Relaxed structures from a DFT study of a Si dangling bond (backed by two N and one O) near the interface of Si4O5N2 on Si(001)

They can include metastable forms and reference structures, such as a clean host or a free molecule. Learned potentials proposed many of the starting structures, and made any amorphous part.

A reaction's end (H8N22O55Si154), relaxed in HSE06:
239
Lattice="11.5491 0 0 0 11.5491 0 -0.5436 -0.5228 28.8671" pbc="T T T"
O 10.913 7.275 0.151
O 0.395 11.349 0.325
O 3.303 11.316 0.342
Si 10.303 11.414 0.519
Si 9.302 3.827 0.57
O 5.151 6.027 0.613
Si 4.943 11.244 0.633
Si 2.198 3.562 0.664
Si 4.575 7.535 0.674
Si 5.182 3.287 0.83
Si 9.476 7.438 0.994
Si 2.276 7.582 1.038
Si 1.847 11.349 1.136
Si 9.569 1.784 1.828
O 5.554 8.071 1.86
Si 1.801 5.521 2.043
Si 9.559 9.569 1.967
Si 5.483 1.457 2.136
Si 5.468 5.234 2.05
Si 1.845 1.828 2.242
Si 9.384 5.509 2.225
Si 5.534 9.662 2.3
Si 1.819 9.42 2.393
Si 7.584 1.717 3.266
Si 11.36 1.858 3.421
Si 7.396 5.598 3.421
Si 11.404 5.554 3.435
Si 7.622 9.647 3.394
Si 3.652 5.56 3.522
Si 11.339 9.45 3.524
Si 3.703 1.722 3.64
Si 3.69 9.566 3.751
Si 7.5 3.644 4.738
Si 7.502 7.605 4.707
Si 7.586 -0.069 4.82
Si 11.357 7.493 4.819
Si 11.365 11.446 4.788
Si 3.704 3.683 4.924
Si 11.381 3.701 4.867
Si 3.7 7.513 4.884
Si 3.644 11.448 5.061
Si 9.408 7.53 6.14
Si 9.48 -0.106 6.195
Si 1.749 3.682 6.242
Si 5.649 3.671 6.221
Si 9.416 3.698 6.167
Si 1.736 7.532 6.192
Si 5.646 7.555 6.188
Si 5.663 11.425 6.224
Si 1.668 11.434 6.258
Si 9.421 5.628 7.543
Si 1.71 9.475 7.537
Si 9.447 9.478 7.51
Si 1.725 1.78 7.615
Si 5.631 1.765 7.596
Si 9.457 1.792 7.573
Si 1.748 5.628 7.582
Si 5.652 5.626 7.554
Si 5.622 9.482 7.553
Si 3.683 1.754 8.92
Si 7.54 1.76 8.945
Si 3.702 5.636 8.916
Si 11.356 5.633 8.927
Si 3.652 9.498 8.869
Si 7.542 9.492 8.91
Si 11.359 9.488 8.904
Si 11.367 1.781 8.96
Si 7.537 5.632 8.951
Si -0.172 -0.159 10.312
Si 3.663 -0.166 10.283
Si 7.528 -0.158 10.32
Si -0.172 3.699 10.293
Si 3.688 3.679 10.257
Si 7.526 3.684 10.274
Si -0.171 7.59 10.271
Si 3.663 7.6 10.252
Si 7.535 7.586 10.279
Si 9.44 3.649 11.614
Si 1.775 3.664 11.632
Si 5.601 3.687 11.624
Si 9.466 7.613 11.627
Si 5.586 7.667 11.605
Si 1.767 -0.166 11.685
Si 5.569 -0.157 11.66
Si 9.46 -0.15 11.682
Si 1.751 7.566 11.651
Si 9.485 5.62 12.835
Si 5.54 5.699 12.836
Si 5.567 1.763 13.012
Si 1.76 5.594 12.957
Si 1.75 1.763 13.054
Si 9.447 1.767 13.052
Si 1.807 9.467 13.077
Si 5.619 9.528 13.108
Si 9.451 9.5 13.074
Si 7.517 5.78 14.029
Si -0.21 5.448 14.242
Si 3.701 5.678 14.299
Si -0.18 1.72 14.434
Si 7.484 1.73 14.377
Si 3.678 1.818 14.43
Si -0.149 9.428 14.396
Si 3.717 9.464 14.523
Si 7.558 9.633 14.513
Si 7.332 3.868 15.277
Si -0.122 7.37 15.523
Si 7.533 7.549 15.576
Si 3.615 3.815 15.736
Si -0.181 -0.224 15.802
Si 3.736 -0.093 15.81
Si -0.264 3.626 15.825
Si 3.744 7.473 15.861
Si 7.621 -0.004 16.055
Si 9.066 3.869 16.743
Si 5.627 4.45 16.789
Si 9.486 7.084 16.765
Si 5.79 6.801 16.94
Si 1.694 6.882 16.914
Si 1.75 0.197 17.015
H 1.733 1.696 17.009
Si 1.705 4.38 17.048
Si 5.575 -0.028 17.311
N 9.291 5.435 17.412
Si 9.684 -0.027 17.471
O 8.295 2.764 17.762
O 1.393 7.841 18.22
O 5.355 10.127 18.207
O 6.036 3.953 18.336
N 5.644 1.353 18.427
N 9.756 7.645 18.401
O 9.475 10.243 18.444
O 10.245 1.121 18.533
O 1.976 3.722 18.536
O 6.298 6.985 18.496
Si 6.899 2.601 18.598
Si 9.697 6.023 18.944
Si 1.847 -0.041 19.352
Si 9.389 8.952 19.41
O 11.127 5.467 19.459
N 3.559 -0.089 19.613
O 3.421 8.679 19.563
Si 4.426 9.956 19.551
Si 1.815 8.382 19.676
Si 4.538 1.331 19.793
N 1.051 1.498 19.939
Si 7.151 7.087 19.873
Si 10.875 1.324 20.034
Si 1.921 3.052 20.014
N 7.805 8.688 20.012
N 1.194 9.998 20.038
O 7.41 2.314 20.095
N 8.486 5.945 20.124
N 3.49 2.555 20.553
O 1.364 7.113 20.67
O 10.384 9.034 20.74
O 7.549 -0.292 20.837
Si 0.444 5.719 20.811
O 5.41 9.716 20.808
O 10.625 -0.007 20.904
O 10.156 2.489 20.904
H 6.146 6.88 20.918
O 1.326 4.312 20.954
Si 7.01 9.753 21.075
Si 7.043 1.204 21.239
Si -0.088 10.193 21.171
N 5.363 1.183 21.338
H 4.746 4.458 21.337
Si 9.017 5.656 21.729
N 10.752 5.895 22.025
H 2.889 0.586 22.073
Si 3.89 1.659 22.083
O 8.66 4.162 22.212
O 5.111 4.552 22.221
Si 9.26 2.673 22.268
H 5.152 5.497 22.392
O 7.993 1.671 22.454
O 8.083 6.691 22.556
O 7.287 9.258 22.605
O 0.552 10.358 22.661
Si 7.217 7.809 23.32
O 5.627 7.396 23.375
O 10.169 2.434 23.572
O 3.962 2.034 23.664
H 1.292 4.782 23.708
Si 10.955 6.171 23.717
O 10.789 7.752 24.076
Si 1.012 10.88 24.155
H 7.012 4.43 24.298
N 0.848 5.462 24.309
O 3.229 8.078 24.349
O 2.512 -0.067 24.362
O 9.637 5.545 24.445
O 0.046 0.534 24.613
Si 4.706 7.505 24.711
Si 3.585 1.03 24.918
Si 10.489 1.652 24.944
N 7.819 7.748 24.919
N 0.883 9.475 25.123
N 7.101 4.952 25.159
Si 8.374 6.084 25.308
O 4.906 0.246 25.431
O 4.603 6.026 25.395
Si 10.909 8.751 25.352
O 9.787 9.902 25.466
O 9.216 0.907 25.613
Si 2.194 8.487 25.551
N 5.375 8.618 25.833
O 11.016 2.756 25.987
Si 1.343 5.535 25.961
Si 7.056 8.829 26.043
N 7.271 10.549 26.043
O 3.043 1.941 26.141
Si 5.738 5.137 26.174
O 1.81 7.061 26.22
Si 8.9 11.01 26.265
O 2.47 4.455 26.386
Si 5.922 -0.09 26.664
O 10.896 7.898 26.719
O 2.955 9.358 26.666
N 5.097 3.671 26.805
N 8.87 6.155 26.93
Si 3.402 3.283 27.013
N -0.003 5.239 26.998
Si 4.449 9.094 27.188
O 6.466 1.291 27.312
Si -0.401 3.601 27.349
O 6.304 6.016 27.428
Si 10.459 6.498 27.416
O 7.452 8.37 27.553
Si 6.068 2.746 27.938
Si 7.633 6.787 27.942
N 5.092 10.53 27.893
O 9.224 11.012 27.857
O 0.707 2.838 28.229
O 4.376 7.89 28.244
O 9.87 3.579 28.303
O 7.421 3.418 28.506
H 1.212 7.287 28.548
N 3.183 2.993 28.73

A reaction's end (H8N22O55Si154), relaxed in HSE06:
239
Lattice="11.5491 0 0 0 11.5491 0 -0.5436 -0.5228 28.8671" pbc="T T T"
O 10.921 7.283 0.162
O 0.396 11.353 0.327
O 3.305 11.322 0.353
Si 10.304 11.418 0.52
Si 9.304 3.831 0.571
O 5.148 6.033 0.615
Si 4.945 11.256 0.644
Si 2.197 3.563 0.661
Si 4.572 7.541 0.687
Si 5.181 3.29 0.831
Si 9.482 7.446 1.003
Si 2.273 7.583 1.044
Si 1.847 11.352 1.141
Si 9.569 1.788 1.828
O 5.553 8.073 1.872
Si 5.468 5.237 2.05
Si 1.8 5.52 2.044
Si 9.562 9.575 1.971
Si 5.484 1.465 2.144
Si 1.845 1.832 2.243
Si 9.387 5.512 2.226
Si 5.537 9.666 2.305
Si 1.819 9.423 2.396
Si 7.587 1.72 3.268
Si 11.36 1.86 3.422
Si 7.397 5.599 3.419
Si 11.406 5.555 3.436
Si 7.624 9.649 3.396
Si 3.653 5.561 3.521
Si 11.34 9.453 3.528
Si 3.701 1.726 3.642
Si 3.691 9.568 3.752
Si 7.502 3.646 4.738
Si 7.504 7.605 4.706
Si 7.588 -0.067 4.821
Si 11.359 7.494 4.819
Si 11.367 11.448 4.788
Si 3.705 3.686 4.925
Si 11.382 3.702 4.868
Si 3.702 7.514 4.883
Si 3.645 11.45 5.061
Si 9.41 7.529 6.139
Si 9.482 -0.106 6.194
Si 1.751 3.683 6.241
Si 5.651 3.67 6.22
Si 9.417 3.698 6.166
Si 1.739 7.532 6.19
Si 5.648 7.554 6.186
Si 5.665 11.425 6.223
Si 1.67 11.434 6.256
Si 9.423 5.627 7.541
Si 1.714 9.474 7.534
Si 9.449 9.477 7.507
Si 1.729 1.779 7.612
Si 5.633 1.764 7.594
Si 9.459 1.791 7.571
Si 1.75 5.627 7.58
Si 5.655 5.625 7.553
Si 5.625 9.48 7.551
Si 3.685 1.751 8.917
Si 7.543 1.757 8.942
Si 3.704 5.632 8.913
Si 7.539 5.629 8.948
Si 11.359 5.631 8.923
Si 3.654 9.495 8.866
Si 7.545 9.489 8.907
Si 11.363 9.485 8.898
Si 11.371 1.778 8.953
Si 3.666 7.597 10.247
Si -0.167 -0.161 10.304
Si 3.666 -0.169 10.278
Si 7.532 -0.161 10.316
Si -0.166 3.693 10.286
Si 3.691 3.675 10.253
Si 7.529 3.68 10.271
Si -0.167 7.588 10.265
Si 7.539 7.583 10.275
Si 9.448 3.64 11.606
Si 1.778 3.659 11.626
Si 5.604 3.68 11.618
Si 1.753 7.562 11.646
Si 9.472 7.609 11.62
Si 5.589 7.662 11.6
Si 1.769 -0.17 11.679
Si 5.572 -0.161 11.654
Si 9.466 -0.154 11.674
Si 9.5 5.611 12.821
Si 5.544 5.692 12.827
Si 1.764 5.588 12.95
Si 1.752 1.757 13.049
Si 5.57 1.757 13.008
Si 9.452 1.76 13.046
Si 1.807 9.463 13.07
Si 5.622 9.523 13.101
Si 9.459 9.497 13.064
Si 7.53 5.765 14.004
Si -0.203 5.441 14.239
Si 3.704 5.669 14.29
Si -0.177 1.713 14.431
Si 7.489 1.722 14.37
Si 3.679 1.811 14.425
Si -0.146 9.421 14.393
Si 3.717 9.459 14.512
Si 7.565 9.63 14.498
Si 7.342 3.861 15.264
Si -0.116 7.363 15.523
Si 7.553 7.538 15.537
Si 3.618 3.808 15.729
Si -0.184 -0.231 15.799
Si 3.733 -0.101 15.803
Si -0.258 3.619 15.822
Si 3.746 7.468 15.846
Si 7.62 -0.014 16.049
Si 9.071 3.861 16.738
Si 5.633 4.443 16.77
Si 9.489 7.073 16.761
Si 5.806 6.796 16.884
Si 1.703 6.873 16.912
Si 1.747 0.187 17.011
H 1.732 1.687 17.009
Si 1.712 4.37 17.05
Si 5.571 -0.038 17.303
N 9.295 5.425 17.412
Si 9.679 -0.038 17.469
O 8.296 2.753 17.751
O 1.413 7.835 18.22
O 5.349 10.118 18.202
O 6.044 3.95 18.315
N 5.639 1.348 18.414
O 6.366 7.014 18.413
N 9.759 7.637 18.396
O 9.468 10.232 18.442
O 10.238 1.111 18.531
O 1.982 3.711 18.537
Si 6.898 2.595 18.585
Si 9.703 6.015 18.944
Si 1.842 -0.049 19.347
Si 9.384 8.94 19.408
O 11.13 5.459 19.462
Si 4.426 9.952 19.549
N 3.555 -0.1 19.604
O 3.432 8.658 19.593
Si 1.817 8.371 19.681
Si 4.536 1.325 19.781
Si 7.159 7.062 19.821
N 1.043 1.488 19.935
Si 10.868 1.315 20.032
Si 1.92 3.038 20.015
N 7.801 8.664 20.008
N 1.196 9.987 20.039
O 7.407 2.299 20.081
N 8.49 5.944 20.124
N 3.476 2.518 20.561
O 1.365 7.101 20.672
O 10.382 9.026 20.737
O 7.556 -0.311 20.824
Si 0.442 5.707 20.818
H 5.145 7.027 20.794
O 5.413 9.713 20.803
O 10.622 -0.016 20.902
O 10.149 2.482 20.901
O 6.041 6.72 20.937
O 1.322 4.297 20.956
Si 7.015 9.733 21.073
Si 7.046 1.182 21.221
Si -0.09 10.185 21.171
N 5.366 1.165 21.324
Si 9.013 5.659 21.734
N 10.752 5.881 22.032
H 2.906 0.515 22.078
Si 3.881 1.608 22.064
O 8.641 4.16 22.206
Si 9.25 2.672 22.261
H 3.577 5.081 22.281
O 7.983 1.666 22.442
H 4.274 5.274 22.456
O 8.13 6.701 22.593
O 7.301 9.254 22.601
O 0.552 10.357 22.661
Si 7.21 7.804 23.321
O 5.624 7.446 23.424
O 3.96 2.032 23.636
O 10.153 2.441 23.57
H 1.245 4.735 23.741
Si 10.952 6.171 23.726
O 10.796 7.753 24.084
Si 1.007 10.886 24.155
N 0.852 5.468 24.314
O 2.507 -0.055 24.364
H 7.063 4.389 24.355
O 3.225 8.097 24.371
O 9.643 5.543 24.468
O 0.041 0.545 24.602
Si 4.701 7.523 24.739
Si 3.585 1.04 24.911
Si 10.484 1.661 24.942
N 7.818 7.757 24.93
N 0.877 9.489 25.131
N 7.104 4.966 25.182
Si 8.379 6.102 25.319
O 4.905 0.26 25.43
O 4.6 6.041 25.421
Si 10.905 8.757 25.357
O 9.784 9.91 25.465
O 9.215 0.915 25.616
Si 2.188 8.502 25.568
N 5.369 8.633 25.863
O 11.015 2.767 25.981
Si 1.341 5.547 25.968
N 7.268 10.558 26.047
O 3.046 1.964 26.123
Si 7.053 8.836 26.053
Si 5.74 5.155 26.192
O 1.799 7.073 26.227
Si 8.898 11.016 26.267
O 2.47 4.469 26.393
Si 5.92 -0.081 26.666
O 10.894 7.91 26.727
O 2.944 9.37 26.688
N 5.099 3.683 26.81
N 8.872 6.168 26.943
Si 3.404 3.295 27.014
N -0.003 5.246 27.007
Si 4.442 9.111 27.208
O 6.468 1.303 27.307
Si -0.402 3.607 27.348
O 6.306 6.032 27.446
Si 10.461 6.508 27.426
O 7.458 8.385 27.565
Si 6.068 2.753 27.941
N 5.088 10.551 27.902
O 9.226 11.019 27.858
Si 7.638 6.803 27.953
O 0.706 2.84 28.225
O 9.869 3.577 28.3
O 4.37 7.91 28.267
O 7.419 3.425 28.512
H 1.218 7.289 28.551
N 3.183 2.994 28.728
